Relaxed structures from a DFT study of Ti(CH3)Cl2 adsorbed on Si-terminated C54-TiSi2(111)

They can include metastable forms and reference structures, such as a clean host or a free molecule. Learned potentials proposed many of the starting structures, and made any amorphous part.

A slab (CCl2H3Si48Ti25), relaxed in rev-vdW-DF2 with the first 30 atoms held:
79
Lattice="11.8869 0 0 -3.2621 11.4608 0 0 0 22.5" pbc="T T F"
Si 0.07 2.651 6
Si 6.014 2.651 6
Si 2.945 6.471 6
Si 8.889 6.471 6
Si -0.123 10.292 6
Si 5.82 10.292 6
Si 3.042 1.896 6.934
Si 8.986 1.896 6.934
Si -0.026 5.716 6.934
Si 5.917 5.716 6.934
Si 2.849 9.536 6.934
Si 8.792 9.536 6.934
Ti 5.072 0.384 7.256
Ti 11.016 0.384 7.256
Ti 2.004 4.204 7.256
Ti 7.947 4.204 7.256
Ti -1.065 8.024 7.256
Ti 4.879 8.024 7.256
Ti -0.968 3.448 8.19
Ti 4.975 3.448 8.19
Ti 1.907 7.269 8.19
Ti 7.85 7.269 8.19
Ti -1.162 11.089 8.19
Ti 4.782 11.089 8.19
Si 1.062 1.936 8.512
Si 7.005 1.936 8.512
Si 3.937 5.757 8.512
Si 9.88 5.757 8.512
Si 0.868 9.577 8.512
Si 6.812 9.577 8.512
Si 0.913 5.043 9.441
Si -2.146 8.85 9.45
Si 4.013 1.227 9.481
Si 9.935 1.209 9.452
Si 6.871 5.029 9.46
Si 3.8 8.855 9.463
Si 2.886 3.461 9.737
Si 8.867 3.458 9.715
Si -0.151 7.283 9.721
Si 5.795 7.273 9.731
Si 8.659 11.096 9.716
Si 2.732 11.102 9.763
Si 5.921 2.703 10.485
Si 2.812 6.503 10.529
Si 8.758 6.522 10.549
Si -0.251 10.353 10.512
Si -0.054 2.715 10.562
Si 5.706 10.344 10.552
Ti 1.979 1.188 11.069
Ti 7.943 1.188 11.144
Ti -1.085 5.013 11.108
Ti 7.748 8.835 11.135
Ti 4.861 4.993 11.159
Ti 1.792 8.83 11.162
Ti 10.873 0.426 11.888
Ti 1.846 4.263 11.946
Ti 7.85 4.286 11.872
Ti -1.235 8.05 11.884
Ti 4.768 8.094 11.89
Ti 4.938 0.451 12.02
Si 9.788 2.743 12.247
Si 0.73 6.56 12.25
Si -2.247 10.416 12.216
Si 3.645 10.368 12.247
Si 6.694 6.566 12.255
Si 3.766 2.734 12.473
Si 6.171 2.67 12.812
Si 0.236 2.507 12.919
Si 9.026 6.418 12.924
Si 3.052 6.523 12.874
Si 0.067 10.048 12.866
Si 5.973 10.235 12.922
Ti 2.444 0.856 13.852
C 3.129 3.261 14.31
H 2.452 4.142 14.274
Cl 4.686 0.492 14.711
H 4.07 3.594 14.776
H 2.637 2.61 15.071
Cl 1.161 0.288 15.619

A slab (CCl2H3Si48Ti25), relaxed in rev-vdW-DF2 with the first 30 atoms held:
79
Lattice="11.8869 0 0 -3.2621 11.4608 0 0 0 22.5" pbc="T T F"
Si 0.07 2.651 6
Si 6.014 2.651 6
Si 2.945 6.471 6
Si 8.889 6.471 6
Si -0.123 10.292 6
Si 5.82 10.292 6
Si 3.042 1.896 6.934
Si 8.986 1.896 6.934
Si -0.026 5.716 6.934
Si 5.917 5.716 6.934
Si 2.849 9.536 6.934
Si 8.792 9.536 6.934
Ti 5.072 0.384 7.256
Ti 11.016 0.384 7.256
Ti 2.004 4.204 7.256
Ti 7.947 4.204 7.256
Ti -1.065 8.024 7.256
Ti 4.879 8.024 7.256
Ti -0.968 3.448 8.19
Ti 4.975 3.448 8.19
Ti 1.907 7.269 8.19
Ti 7.85 7.269 8.19
Ti -1.162 11.089 8.19
Ti 4.782 11.089 8.19
Si 1.062 1.936 8.512
Si 7.005 1.936 8.512
Si 3.937 5.757 8.512
Si 9.88 5.757 8.512
Si 0.868 9.577 8.512
Si 6.812 9.577 8.512
Si -2.161 8.847 9.444
Si 4.016 1.218 9.459
Si 9.914 1.223 9.451
Si 0.929 5.039 9.455
Si 6.854 5.024 9.465
Si 3.803 8.856 9.467
Si 2.926 3.455 9.734
Si 8.867 3.472 9.735
Si -0.156 7.279 9.732
Si 5.79 7.268 9.739
Si 2.739 11.099 9.745
Si 8.643 11.118 9.738
Si -0.073 2.699 10.517
Si 5.911 2.686 10.488
Si 2.817 6.529 10.546
Si -0.243 10.344 10.54
Si 5.711 10.356 10.521
Si 8.751 6.508 10.553
Ti 1.985 1.211 11.057
Ti 7.747 8.832 11.137
Ti 7.941 1.18 11.156
Ti -1.071 5.01 11.151
Ti 4.838 4.968 11.18
Ti 1.793 8.842 11.181
Ti 4.883 0.437 11.89
Ti 1.882 4.294 11.856
Ti 7.786 4.271 11.885
Ti -1.196 8.07 11.902
Ti 4.732 8.093 11.9
Ti 10.946 0.465 12.052
Si -2.201 10.373 12.13
Si 9.726 2.753 12.294
Si 0.752 6.57 12.266
Si 6.679 6.572 12.26
Si 3.591 10.401 12.277
Si 3.62 2.618 12.723
Si 6.051 2.64 12.81
Si 0.122 2.802 12.889
Si 3.088 6.433 12.909
Si 9.018 6.441 12.916
Si 5.918 10.249 12.862
Si 0.015 10.227 13.075
Ti 1.829 0.955 13.761
Cl 11.633 0.226 14.674
C 3.305 2.575 14.743
H 3.476 3.643 14.947
H 2.305 2.425 15.229
H 4.058 1.983 15.28
Cl -0.243 10.772 15.345

A slab (CCl2H3Si48Ti25), relaxed in rev-vdW-DF2 with the first 30 atoms held:
79
Lattice="11.8869 0 0 -3.2621 11.4608 0 0 0 22.5" pbc="T T F"
Si 0.07 2.651 6
Si 6.014 2.651 6
Si 2.945 6.471 6
Si 8.889 6.471 6
Si -0.123 10.292 6
Si 5.82 10.292 6
Si 3.042 1.896 6.934
Si 8.986 1.896 6.934
Si -0.026 5.716 6.934
Si 5.917 5.716 6.934
Si 2.849 9.536 6.934
Si 8.792 9.536 6.934
Ti 5.072 0.384 7.256
Ti 11.016 0.384 7.256
Ti 2.004 4.204 7.256
Ti 7.947 4.204 7.256
Ti -1.065 8.024 7.256
Ti 4.879 8.024 7.256
Ti -0.968 3.448 8.19
Ti 4.975 3.448 8.19
Ti 1.907 7.269 8.19
Ti 7.85 7.269 8.19
Ti -1.162 11.089 8.19
Ti 4.782 11.089 8.19
Si 1.062 1.936 8.512
Si 7.005 1.936 8.512
Si 3.937 5.757 8.512
Si 9.88 5.757 8.512
Si 0.868 9.577 8.512
Si 6.812 9.577 8.512
Si 9.933 1.195 9.448
Si 0.936 5.037 9.438
Si 3.997 1.203 9.455
Si 6.891 5.039 9.453
Si -2.119 8.852 9.454
Si 3.779 8.852 9.459
Si 2.908 3.445 9.7
Si 8.877 3.44 9.732
Si -0.119 7.267 9.748
Si 5.752 7.276 9.702
Si 2.729 11.097 9.74
Si 8.662 11.087 9.704
Si -0.091 2.675 10.541
Si 8.842 6.562 10.547
Si -0.25 10.344 10.539
Si 5.685 10.32 10.52
Si 5.924 2.675 10.604
Si 2.864 6.534 10.76
Ti 1.953 1.159 11.069
Ti 7.955 1.163 11.138
Ti -1.08 4.989 11.1
Ti 4.888 4.964 11.116
Ti 1.771 8.841 11.094
Ti 7.759 8.858 11.114
Ti 1.795 4.212 11.84
Ti 10.902 0.429 11.88
Ti 4.958 0.468 11.91
Ti 7.849 4.253 11.871
Ti -1.165 8.06 11.92
Si 6.821 6.605 11.97
Ti 4.774 8.032 12.038
Si 3.717 2.662 12.211
Si 0.87 6.557 12.226
Si -2.278 10.384 12.243
Si 9.773 2.718 12.268
Si 3.61 10.364 12.255
Si 0.218 2.566 12.911
Si 9.1 6.341 12.935
Si 0.066 10.244 12.896
Si 5.943 10.293 12.857
Si 5.957 2.947 13.048
Si 3.57 4.813 13.404
Ti 5.992 5.49 13.996
Cl 4.522 7.478 14.408
C 3.839 4.571 15.302
H 3.573 3.527 15.519
H 4.821 4.751 15.788
H 3.126 5.253 15.789
Cl 7.301 5.498 15.852

A slab (CCl2H3Si48Ti25), relaxed in rev-vdW-DF2 with the first 30 atoms held:
79
Lattice="11.8869 0 0 -3.2621 11.4608 0 0 0 22.5" pbc="T T F"
Si 0.07 2.651 6
Si 6.014 2.651 6
Si 2.945 6.471 6
Si 8.889 6.471 6
Si -0.123 10.292 6
Si 5.82 10.292 6
Si 3.042 1.896 6.934
Si 8.986 1.896 6.934
Si -0.026 5.716 6.934
Si 5.917 5.716 6.934
Si 2.849 9.536 6.934
Si 8.792 9.536 6.934
Ti 5.072 0.384 7.256
Ti 11.016 0.384 7.256
Ti 2.004 4.204 7.256
Ti 7.947 4.204 7.256
Ti -1.065 8.024 7.256
Ti 4.879 8.024 7.256
Ti -0.968 3.448 8.19
Ti 4.975 3.448 8.19
Ti 1.907 7.269 8.19
Ti 7.85 7.269 8.19
Ti -1.162 11.089 8.19
Ti 4.782 11.089 8.19
Si 1.062 1.936 8.512
Si 7.005 1.936 8.512
Si 3.937 5.757 8.512
Si 9.88 5.757 8.512
Si 0.868 9.577 8.512
Si 6.812 9.577 8.512
Si 3.792 8.856 9.429
Si 3.994 1.21 9.461
Si 9.933 1.209 9.459
Si 0.922 5.023 9.461
Si 6.882 5.026 9.457
Si -2.132 8.854 9.46
Si 2.92 3.456 9.742
Si 8.873 3.458 9.738
Si -0.14 7.268 9.733
Si 5.803 7.256 9.71
Si 2.735 11.1 9.725
Si 8.662 11.091 9.742
Si -0.056 2.7 10.541
Si 5.905 2.698 10.537
Si 8.78 6.523 10.527
Si -0.244 10.345 10.543
Si 2.826 6.524 10.574
Si 5.682 10.347 10.583
Ti 1.993 1.182 11.136
Ti 7.929 1.185 11.113
Ti -1.073 5.007 11.148
Ti 4.867 4.985 11.103
Ti 1.801 8.835 11.122
Ti 7.746 8.822 11.132
Ti 4.762 8.092 11.83
Ti 4.965 0.434 11.898
Ti 10.82 0.383 11.923
Ti 1.87 4.266 11.925
Ti 7.811 4.28 11.897
Ti -1.192 8.09 11.894
Si 3.82 2.734 12.258
Si 9.75 2.73 12.266
Si 6.627 6.548 12.318
Si 0.787 6.592 12.258
Si -2.312 10.388 12.266
Si 3.73 10.394 12.254
Si 0.196 2.565 12.895
Si 6.146 2.63 12.901
Si 3.144 6.402 12.946
Si 8.976 6.467 12.885
Si 0.035 10.243 12.902
Si 6.083 9.991 13.13
Ti 4.74 8.041 14.456
C 6.32 9.855 15.098
H 7.403 9.694 15.216
Cl 5.807 6.36 15.485
Cl 2.989 9.018 15.458
H 6.057 10.855 15.473
H 5.847 9.16 15.838

A slab (CCl2H3Si48Ti25), relaxed in rev-vdW-DF2 with the first 30 atoms held:
79
Lattice="11.8869 0 0 -3.2621 11.4608 0 0 0 22.5" pbc="T T F"
Si 0.07 2.651 6
Si 6.014 2.651 6
Si 2.945 6.471 6
Si 8.889 6.471 6
Si -0.123 10.292 6
Si 5.82 10.292 6
Si 3.042 1.896 6.934
Si 8.986 1.896 6.934
Si -0.026 5.716 6.934
Si 5.917 5.716 6.934
Si 2.849 9.536 6.934
Si 8.792 9.536 6.934
Ti 5.072 0.384 7.256
Ti 11.016 0.384 7.256
Ti 2.004 4.204 7.256
Ti 7.947 4.204 7.256
Ti -1.065 8.024 7.256
Ti 4.879 8.024 7.256
Ti -0.968 3.448 8.19
Ti 4.975 3.448 8.19
Ti 1.907 7.269 8.19
Ti 7.85 7.269 8.19
Ti -1.162 11.089 8.19
Ti 4.782 11.089 8.19
Si 1.062 1.936 8.512
Si 7.005 1.936 8.512
Si 3.937 5.757 8.512
Si 9.88 5.757 8.512
Si 0.868 9.577 8.512
Si 6.812 9.577 8.512
Si -2.152 8.856 9.429
Si 3.989 1.209 9.458
Si 9.937 1.21 9.461
Si 0.939 5.026 9.457
Si 6.865 5.024 9.461
Si 3.812 8.854 9.461
Si 2.93 3.458 9.738
Si 8.863 3.456 9.742
Si -0.14 7.256 9.711
Si 5.803 7.268 9.732
Si 2.719 11.091 9.742
Si 8.678 11.1 9.725
Si -0.039 2.697 10.538
Si 5.887 2.7 10.541
Si 2.836 6.523 10.527
Si 5.699 10.345 10.543
Si 8.77 6.524 10.575
Si -0.262 10.346 10.582
Ti 1.986 1.184 11.114
Ti 7.937 1.182 11.136
Ti -1.076 4.985 11.104
Ti 4.87 5.007 11.149
Ti 1.802 8.822 11.133
Ti 7.743 8.834 11.121
Ti -1.181 8.093 11.83
Ti 4.877 0.383 11.923
Ti 10.908 0.434 11.898
Ti 1.867 4.28 11.897
Ti 7.814 4.266 11.925
Ti 4.752 8.09 11.894
Si 3.807 2.73 12.266
Si 9.763 2.735 12.259
Si 0.683 6.548 12.319
Si 6.731 6.591 12.258
Si -2.216 10.394 12.252
Si 3.632 10.388 12.267
Si 0.203 2.63 12.901
Si 6.139 2.566 12.895
Si 9.088 6.401 12.948
Si 3.032 6.469 12.885
Si 5.979 10.243 12.902
Si 0.134 9.999 13.13
Ti -1.206 8.043 14.457
C 0.363 9.873 15.099
H 1.45 9.741 15.219
Cl -0.13 6.368 15.486
Cl 8.929 9.018 15.46
H 0.072 10.865 15.474
H -0.09 9.162 15.837
